Relaxed surfaces of CuFe3Mn4As4 (P-42m)

Miller indices refer to the conventional cell with roughly a = 5.3 Å, c = 6.4 Å. A slab's termination, or an adsorbate's site, needn't be the most stable one. Unless it was free, the lattice is the bulk crystal's, which may come from another functional.

A (001) slab (8 As, 2 Cu, 6 Fe and 8 Mn atoms, net moment 14.1 μB), relaxed in RPBE with the first 12 atoms held:
24
Lattice="5.2606 0 0 0.1114 5.2594 0 0 0 24.9625" pbc="T T F"
Mn 3.998 1.29 6.138
Mn 1.374 3.969 6.138
As 1.376 1.348 6.203
As 3.996 3.912 6.203
Cu 0 0 8.114
Fe 2.63 0 8.095
Fe 0.056 2.63 8.095
Fe 2.686 2.63 8.073
As 3.972 1.317 9.77
As 1.4 3.943 9.77
Mn 1.341 1.313 10.232
Mn 4.031 3.946 10.232
Mn 3.99 1.298 12.242
Mn 1.382 3.961 12.242
As 1.378 1.349 12.742
As 3.994 3.91 12.742
Cu 0 0 14.411
Fe 2.63 0 14.445
Fe 0.056 2.63 14.445
Fe 2.686 2.63 14.446
As 3.971 1.317 16.31
As 1.4 3.943 16.31
Mn 1.353 1.325 16.405
Mn 4.019 3.935 16.405

A (001) slab (8 As, 2 Cu, 6 Fe and 8 Mn atoms, net moment 14.1 μB), relaxed in RPBE with the first 12 atoms held:
24
Lattice="5.2606 0 0 0.1114 5.2594 0 0 0 24.9625" pbc="T T F"
Mn 1.353 1.325 6.065
Mn 4.019 3.935 6.065
As 3.972 1.316 6.159
As 1.4 3.943 6.159
Fe 2.63 0 8.025
Fe 0.056 2.63 8.025
Fe 2.686 2.63 8.023
Cu 0 0 8.06
As 1.381 1.352 9.726
As 3.991 3.908 9.726
Mn 3.991 1.297 10.232
Mn 1.381 3.962 10.232
Mn 1.331 1.303 12.225
Mn 4.041 3.956 12.225
As 3.953 1.335 12.71
As 1.418 3.924 12.71
Cu 0 0 14.348
Fe 2.63 0 14.38
Fe 0.056 2.63 14.38
Fe 2.686 2.63 14.411
As 1.375 1.346 16.272
Mn 3.999 1.288 16.335
As 3.997 3.913 16.272
Mn 1.373 3.971 16.335

A (001) slab with H added as an adsorbate (16 As, 4 Cu, 12 Fe, 1 H and 16 Mn atoms, net moment 28.8 μB), relaxed in RPBE with the first 24 atoms held:
49
Lattice="-5.1492 5.2594 0 -5.3719 -5.2594 0 0 0 24.9625" pbc="T T F"
Mn -4.019 -3.935 6.065
Mn -6.613 -1.325 6.065
Mn -1.353 -1.325 6.065
Mn -3.908 1.325 6.065
As -3.972 -1.316 6.159
As -6.549 1.316 6.159
As -1.289 1.316 6.159
As -3.86 3.943 6.159
Fe -5.316 -2.63 8.025
Fe -2.686 -2.63 8.023
Fe -7.891 0 8.025
Fe -2.63 0 8.025
Fe -5.205 2.63 8.025
Fe -2.575 2.63 8.023
Cu -5.261 0 8.06
Cu 0 0 8.06
As -3.991 -3.908 9.726
As -6.641 -1.352 9.726
As -1.381 -1.352 9.726
As -3.88 1.352 9.726
Mn -3.991 -1.297 10.232
Mn -6.53 1.297 10.232
Mn -1.27 1.297 10.232
Mn -3.879 3.962 10.232
Mn -4.04 -3.942 12.227
Mn -6.593 -1.296 12.233
Mn -1.345 -1.304 12.227
Mn -3.936 1.305 12.233
As -3.965 -1.323 12.714
As -6.569 1.336 12.711
As -1.308 1.336 12.701
As -3.848 3.93 12.708
Cu -0.001 0.001 14.342
Fe -5.321 -2.628 14.369
Fe -7.888 0.009 14.385
Cu -5.276 0.016 14.393
Fe -2.632 0.005 14.369
Fe -7.831 2.625 14.417
Fe -5.214 2.627 14.385
Fe -2.572 2.627 14.389
As -6.639 -1.343 16.24
As -9.139 1.337 16.246
As -3.888 1.349 16.24
As -6.516 3.905 16.246
Mn -3.996 -1.292 16.334
Mn -1.259 1.286 16.329
Mn -3.883 3.966 16.33
Mn -6.54 1.307 16.532
H -6.486 1.252 18.156

A (001) slab with H added as an adsorbate (16 As, 4 Cu, 12 Fe, 1 H and 16 Mn atoms, net moment 27.3 μB), relaxed in RPBE with the first 24 atoms held:
49
Lattice="-5.1492 5.2594 0 -5.3719 -5.2594 0 0 0 24.9625" pbc="T T F"
Mn -3.998 -1.29 6.138
Mn -6.524 1.29 6.138
Mn -1.263 1.29 6.138
Mn -3.886 3.969 6.138
As -3.996 -3.912 6.203
As -6.637 -1.348 6.203
As -1.376 -1.348 6.203
As -3.884 1.348 6.203
Fe -5.316 -2.63 8.095
Fe -2.686 -2.63 8.073
Fe -7.891 0 8.095
Cu -5.261 0 8.114
Fe -2.63 0 8.095
Cu 0 0 8.114
Fe -5.205 2.63 8.095
Fe -2.575 2.63 8.073
As -3.972 -1.317 9.77
As -6.55 1.317 9.77
As -1.289 1.317 9.77
As -3.86 3.943 9.77
Mn -4.031 -3.946 10.232
Mn -6.602 -1.313 10.232
Mn -1.341 -1.313 10.232
Mn -3.919 1.313 10.232
Mn -4.003 -1.311 12.241
Mn -6.545 1.285 12.241
Mn -1.283 1.281 12.242
Mn -3.896 3.949 12.242
As -4.011 -3.927 12.748
As -6.655 -1.366 12.743
As -1.392 -1.363 12.747
As -3.897 1.335 12.738
Fe -5.335 -2.644 14.434
Fe -2.704 -2.647 14.435
Fe -7.905 -0.019 14.434
Cu -5.276 -0.015 14.41
Fe -2.648 -0.015 14.441
Cu -0.007 -0.007 14.428
Fe -5.22 2.612 14.441
Fe -2.592 2.613 14.44
As -3.995 -1.359 16.289
As -6.592 1.294 16.289
As -1.288 1.303 16.292
As -3.874 3.944 16.292
Mn -6.633 -1.344 16.39
Mn -1.375 -1.346 16.386
Mn -3.927 1.306 16.403
Mn -4.03 -3.946 16.503
H -4.05 -3.965 18.108

A (001) slab with CO added as an adsorbate (16 As, 1 C, 4 Cu, 12 Fe, 16 Mn and 1 O atoms, net moment 29.6 μB), relaxed in RPBE with the first 24 atoms held:
50
Lattice="-5.1492 5.2594 0 -5.3719 -5.2594 0 0 0 24.9625" pbc="T T F"
Mn -4.019 -3.935 6.065
Mn -6.613 -1.325 6.065
Mn -1.353 -1.325 6.065
Mn -3.908 1.325 6.065
As -3.972 -1.316 6.159
As -6.549 1.316 6.159
As -1.289 1.316 6.159
As -3.86 3.943 6.159
Fe -5.316 -2.63 8.025
Fe -2.686 -2.63 8.023
Fe -7.891 0 8.025
Fe -2.63 0 8.025
Fe -5.205 2.63 8.025
Fe -2.575 2.63 8.023
Cu -5.261 0 8.06
Cu 0 0 8.06
As -3.991 -3.908 9.726
As -6.641 -1.352 9.726
As -1.381 -1.352 9.726
As -3.88 1.352 9.726
Mn -3.991 -1.297 10.232
Mn -6.53 1.297 10.232
Mn -1.27 1.297 10.232
Mn -3.879 3.962 10.232
Mn -4.045 -3.954 12.235
Mn -6.605 -1.298 12.225
Mn -1.333 -1.299 12.235
Mn -3.934 1.317 12.224
As -3.961 -1.326 12.713
As -6.571 1.339 12.697
As -1.311 1.339 12.7
As -3.855 3.938 12.718
Cu -5.266 0.006 14.338
Fe -5.336 -2.628 14.378
Fe -2.686 -2.629 14.389
Fe -7.893 0.008 14.365
Fe -2.631 0.02 14.378
Cu -0.025 0.025 14.387
Fe -5.212 2.632 14.365
Fe -2.57 2.625 14.406
As -4.017 -3.906 16.232
As -6.634 -1.367 16.235
As -1.382 -1.325 16.232
As -3.864 1.344 16.235
Mn -3.999 -1.288 16.311
Mn -6.521 1.288 16.317
Mn -3.892 3.976 16.312
Mn -1.287 1.315 16.449
C -6.606 -3.997 18.329
O -6.582 -4.021 19.494

A (001) slab with CO added as an adsorbate (16 As, 1 C, 4 Cu, 12 Fe, 16 Mn and 1 O atoms, net moment 26.6 μB), relaxed in RPBE with the first 24 atoms held:
50
Lattice="-5.1492 5.2594 0 -5.3719 -5.2594 0 0 0 24.9625" pbc="T T F"
Mn -3.998 -1.29 6.138
Mn -6.524 1.29 6.138
Mn -1.263 1.29 6.138
Mn -3.886 3.969 6.138
As -3.996 -3.912 6.203
As -6.637 -1.348 6.203
As -1.376 -1.348 6.203
As -3.884 1.348 6.203
Fe -5.316 -2.63 8.095
Fe -2.686 -2.63 8.073
Fe -7.891 0 8.095
Cu -5.261 0 8.114
Fe -2.63 0 8.095
Cu 0 0 8.114
Fe -5.205 2.63 8.095
Fe -2.575 2.63 8.073
As -3.972 -1.317 9.77
As -6.55 1.317 9.77
As -1.289 1.317 9.77
As -3.86 3.943 9.77
Mn -4.031 -3.946 10.232
Mn -6.602 -1.313 10.232
Mn -1.341 -1.313 10.232
Mn -3.919 1.313 10.232
Mn -6.642 -3.957 12.239
Mn -9.246 -1.298 12.24
Mn -3.983 -1.286 12.239
Mn -6.519 1.304 12.239
As -3.991 -3.907 12.723
As -6.629 -1.34 12.744
As -1.366 -1.337 12.738
As -3.876 1.355 12.75
Cu -5.361 -5.249 14.408
Fe -7.942 -2.626 14.444
Fe -5.3 -2.624 14.426
Fe -2.677 -2.621 14.428
Fe -7.884 0.016 14.426
Cu -5.248 0.012 14.439
Fe -2.632 -0.007 14.455
Fe -5.211 2.628 14.455
As -3.955 -1.297 16.294
As -6.53 1.333 16.294
As -1.311 1.32 16.283
As -3.857 3.921 16.283
Mn -4.007 -3.923 16.391
Mn -6.607 -1.318 16.402
Mn -1.332 -1.304 16.428
Mn -3.873 1.358 16.413
C -3.952 1.28 18.263
O -4.006 1.226 19.426

A (001) slab (16 As, 4 Cu, 12 Fe and 16 Mn atoms, net moment 28.2 μB), relaxed in RPBE with the first 24 atoms held:
48
Lattice="-5.1492 5.2594 0 -5.3719 -5.2594 0 0 0 24.9625" pbc="T T F"
Mn -4.019 -3.935 6.065
Mn -6.613 -1.325 6.065
Mn -1.353 -1.325 6.065
Mn -3.908 1.325 6.065
As -3.972 -1.316 6.159
As -6.549 1.316 6.159
As -1.289 1.316 6.159
As -3.86 3.943 6.159
Fe -5.316 -2.63 8.025
Fe -2.686 -2.63 8.023
Fe -7.891 0 8.025
Fe -2.63 0 8.025
Fe -5.205 2.63 8.025
Fe -2.575 2.63 8.023
Cu -5.261 0 8.06
Cu 0 0 8.06
As -3.991 -3.908 9.726
As -6.641 -1.352 9.726
As -1.381 -1.352 9.726
As -3.88 1.352 9.726
Mn -3.991 -1.297 10.232
Mn -6.53 1.297 10.232
Mn -1.27 1.297 10.232
Mn -3.879 3.962 10.232
Mn -4.044 -3.953 12.226
Mn -6.595 -1.304 12.227
Mn -1.334 -1.3 12.226
Mn -3.929 1.307 12.227
As -3.955 -1.334 12.711
As -6.57 1.337 12.71
As -1.308 1.337 12.712
As -3.846 3.928 12.712
Cu -5.263 0.002 14.339
Cu -0.003 0.003 14.34
Fe -5.319 -2.627 14.38
Fe -2.688 -2.627 14.414
Fe -7.893 0.003 14.382
Fe -2.633 0.003 14.38
Fe -5.208 2.632 14.382
Fe -2.578 2.633 14.412
As -3.997 -3.908 16.278
As -6.64 -1.348 16.277
Mn -4.007 -1.281 16.339
As -1.38 -1.346 16.278
Mn -6.519 1.285 16.339
Mn -1.258 1.285 16.339
As -3.883 1.35 16.277
Mn -3.895 3.978 16.337
